Crystal record: La2Ag3Sn6 (I4mm)

La2Ag3Sn6 was built from La2Cu3Sn6 (I4mm; itself a constructed crystal) by replacing Cu by Ag.

VASP relaxed the cell in r2SCAN, with PBE PAW potentials (Ag, Sn_d, La), a 500 eV cutoff, Gaussian smearing of 0.1 eV. A copy was also relaxed with PBEsol (Quantum ESPRESSO) and the machine-learned potential PET-OMat-S.

Computing times, on virtual CPUs of a shared Intel Xeon server
Method | k-points | One run
r2SCAN (VASP) | 8×8×8 | not given
PBEsol (Quantum ESPRESSO) | 8×8×8 | 13 min on 16 CPUs
PET-OMat-S | n/a | under 1 s on 1 CPU
One run is the wall time to compute the 11-atom cell from scratch, at fixed geometry with those k-points, plus any analysis of its bands, orbitals and charges, which differs between methods.

The density of states is a broadened average over interpolated bands, and can be 20% or more from the value at the Fermi level itself.

Formation energy (eV/atom): r2SCAN gives −0.398, PBEsol gives −0.434, PET-OMat-S gives −0.398
Volume per atom (Å³): r2SCAN gives 26.05, PBEsol gives 24.98, PET-OMat-S gives 26.44
Density of states within 0.4 eV of E_F (states/eV per atom): r2SCAN gives 0.41, PBEsol gives 0.42

It has no band gap in r2SCAN.

At 0 K, PET-OMat-S finds a vibration that is very soft or unstable.

The crystal is tetragonal (I4mm). Its primitive cell in extended XYZ format, in Å:
11
Lattice="0 -4.5622 0 -4.5622 0 0 2.2811 -2.2811 -13.7656" pbc="T T T"
Ag 0 -4.562 -12.298
Ag -2.281 -4.562 -2.729
Ag 0 -2.281 -2.729
Sn -2.281 -2.281 -1.172
Sn 0 -4.562 -4.453
Sn -2.281 -4.562 -10.72
Sn 0 -2.281 -10.72
Sn -2.281 -4.562 -7.842
Sn 0 -2.281 -7.842
La -2.281 -2.281 -13.658
La -2.281 -2.281 -5.341